Relaxed point defects in ZnInAsSe (R3m)

Each is one defect in a periodic cell, named by the atoms that it adds and removes. Nearby atoms may have rearranged, and its site needn't be the most stable one. Unless it was free, the lattice is the bulk crystal's, which may come from another functional.

One interstitial Pd atom (As24In24PdSe24Zn24), relaxed in r2SCAN+rVV10:
97
Lattice="12.519 7.2278 0 12.519 -7.2278 0 -4.173 4.8185 -13.5197" pbc="T T T"
Zn 2.092 1.217 -13.509
Zn 10.428 1.209 -13.515
Zn 0.003 4.809 -13.514
Zn 4.165 4.813 -13.511
Zn 8.349 4.814 -13.511
Zn 12.516 4.821 -13.517
Zn 8.336 12.032 -13.517
As 8.338 -2.423 -11.103
As 2.086 1.209 -11.094
As 6.255 1.201 -11.102
As 10.428 1.204 -11.099
As 14.594 1.208 -11.136
As -0.006 4.818 -11.098
As 4.172 4.818 -11.096
As 8.344 4.815 -11.096
As 12.519 4.825 -11.103
As 16.687 4.816 -11.104
As 6.253 8.43 -11.105
As 10.432 8.434 -11.106
In 4.173 -0.006 -10.203
In 8.345 -0.012 -10.216
In 12.522 0.002 -10.208
In -2.088 3.613 -10.203
In 2.085 3.618 -10.202
In 6.259 3.609 -10.198
In 10.438 3.615 -10.209
In 14.603 3.608 -10.213
In 18.772 3.608 -10.206
In 4.158 7.234 -10.223
In 8.347 7.229 -10.214
In 12.52 7.231 -10.204
Se 4.172 -0.016 -7.558
Se 8.339 -0.023 -7.573
Se 12.512 0.001 -7.553
Se 16.672 0.009 -7.578
Se 2.074 3.619 -7.558
Se 10.437 3.617 -7.563
Se 14.606 3.61 -7.557
Se 18.777 3.604 -7.554
Se 8.355 7.235 -7.569
Se 12.525 7.232 -7.552
Se 10.433 -3.617 -7.55
Se 6.258 3.616 -7.543
Zn 6.255 -1.216 -6.777
Zn 10.426 -1.207 -6.773
Zn 14.6 -1.203 -6.779
Zn -0.001 2.409 -6.764
Zn 4.147 2.393 -6.761
Zn 8.369 2.379 -6.777
Zn 12.517 2.411 -6.774
Zn 16.691 2.407 -6.771
Zn 20.865 2.408 -6.77
Zn 10.436 6.027 -6.789
Zn 14.604 6.018 -6.769
Zn 6.25 6.064 -6.784
As 6.252 -1.236 -4.359
As 10.439 -1.218 -4.352
As 14.569 -1.192 -4.361
As 18.765 -1.066 -4.375
As 4.064 2.346 -4.352
As 8.46 2.33 -4.369
As 12.535 2.408 -4.354
Pd 6.27 3.622 -4.406
As 10.45 6.037 -4.371
As 12.508 -4.825 -4.343
As 16.684 2.418 -4.35
As 20.869 2.423 -4.35
As 14.591 6.014 -4.348
In 8.355 -2.4 -3.44
In 12.518 -2.425 -3.434
In 16.634 -2.369 -3.426
In 6.27 1.134 -3.422
In 2.017 1.159 -3.38
In 10.518 1.159 -3.385
In 14.616 1.206 -3.438
In 22.94 1.204 -3.439
In 18.783 1.295 -3.384
In 8.406 4.849 -3.434
In 12.511 4.806 -3.443
In 16.68 4.823 -3.438
Se 8.349 -2.408 -0.79
Se 12.514 -2.411 -0.785
Se 16.68 -2.402 -0.784
Se 6.257 1.193 -0.781
Se 10.432 1.196 -0.753
Se 14.604 1.203 -0.787
Se 18.779 1.215 -0.752
Se 22.952 1.202 -0.79
Se 8.355 4.822 -0.785
Se 12.519 4.811 -0.793
Se 16.693 4.814 -0.789
Se 2.08 1.199 -0.746
Zn 10.429 -3.618 0
Zn 20.868 -0.003 0
Zn 6.255 3.616 -0.041
Zn 10.433 3.613 0
Zn 14.606 3.612 -0.003

One interstitial Pd atom (As24In24PdSe24Zn24, charge +1, atomic moments summing to 0.7 μB), relaxed in r2SCAN+rVV10:
97
Lattice="12.519 7.2278 0 12.519 -7.2278 0 -4.173 4.8185 -13.5197" pbc="T T T"
Zn 2.089 1.213 -13.513
Zn 10.418 1.207 -13.505
Zn -0.003 4.794 -13.505
Zn 4.173 4.8 -13.515
Zn 8.35 4.814 -13.518
Zn 12.513 4.832 -13.509
Zn 16.708 4.826 -13.51
Zn 6.269 8.438 -13.516
Zn 8.336 12.032 -13.512
As 8.342 -2.422 -11.102
As 2.088 1.206 -11.103
As 6.259 1.2 -11.114
As 10.432 1.201 -11.096
As 14.601 1.205 -11.128
As -0.008 4.815 -11.095
As 4.172 4.815 -11.106
As 8.347 4.814 -11.108
As 12.523 4.821 -11.1
As 16.693 4.812 -11.101
As 6.26 8.43 -11.105
As 10.439 8.433 -11.113
In 4.177 -0.006 -10.219
In 8.345 -0.01 -10.222
In 12.525 -0.001 -10.21
In -2.087 3.607 -10.199
In 2.086 3.614 -10.216
In 6.263 3.608 -10.219
In 10.439 3.614 -10.221
In 14.608 3.607 -10.21
In 18.779 3.606 -10.204
In 4.169 7.229 -10.226
In 8.355 7.226 -10.227
In 12.523 7.23 -10.208
Se 4.172 -0.021 -7.571
Se 8.347 -0.018 -7.572
Se 12.519 -0.002 -7.555
Se 16.679 0.005 -7.574
Se 2.08 3.614 -7.566
Se 6.261 3.611 -7.56
Se 10.447 3.615 -7.572
Se 14.605 3.614 -7.551
Se 8.358 7.234 -7.578
Se 12.517 7.226 -7.554
Se 10.433 -3.619 -7.543
Se 18.778 3.607 -7.55
Zn 6.259 -1.21 -6.803
Zn 10.434 -1.207 -6.784
Zn 14.608 -1.212 -6.8
Zn 0.005 2.406 -6.783
Zn 4.156 2.386 -6.819
Zn 8.375 2.388 -6.826
Zn 12.522 2.407 -6.783
Zn 16.691 2.406 -6.785
Zn 20.864 2.405 -6.781
Zn 10.428 6.02 -6.807
Zn 14.602 6.023 -6.784
Zn 6.259 6.056 -6.824
As 12.508 -4.814 -4.357
As 6.29 -1.258 -4.379
As 10.43 -1.223 -4.359
As 14.58 -1.186 -4.375
As 18.797 -1.112 -4.401
As 4.089 2.333 -4.396
As 8.434 2.366 -4.4
As 12.511 2.409 -4.357
As 16.671 2.42 -4.36
As 20.845 2.37 -4.354
As 10.495 6.031 -4.383
As 14.624 6.042 -4.356
Pd 6.272 3.602 -4.263
In 8.366 -2.447 -3.432
In 12.512 -2.415 -3.432
In 16.595 -2.38 -3.383
In 6.215 1.083 -3.384
In 1.999 1.18 -3.356
In 10.483 1.156 -3.381
In 14.598 1.218 -3.434
In 22.942 1.205 -3.437
In 18.735 1.268 -3.367
In 12.55 4.806 -3.432
In 16.693 4.824 -3.438
In 8.435 4.908 -3.396
Se 8.348 -2.42 -0.794
Se 12.517 -2.411 -0.792
Se 16.678 -2.402 -0.764
Se 6.256 1.186 -0.763
Se 10.43 1.201 -0.76
Se 14.604 1.202 -0.795
Se 18.782 1.204 -0.752
Se 22.958 1.201 -0.797
Se 8.361 4.829 -0.771
Se 12.526 4.815 -0.794
Se 16.695 4.811 -0.796
Se 2.085 1.199 -0.744
Zn 10.433 -3.62 -0.005
Zn 6.261 3.616 -0.028
Zn 14.609 3.61 -0.005
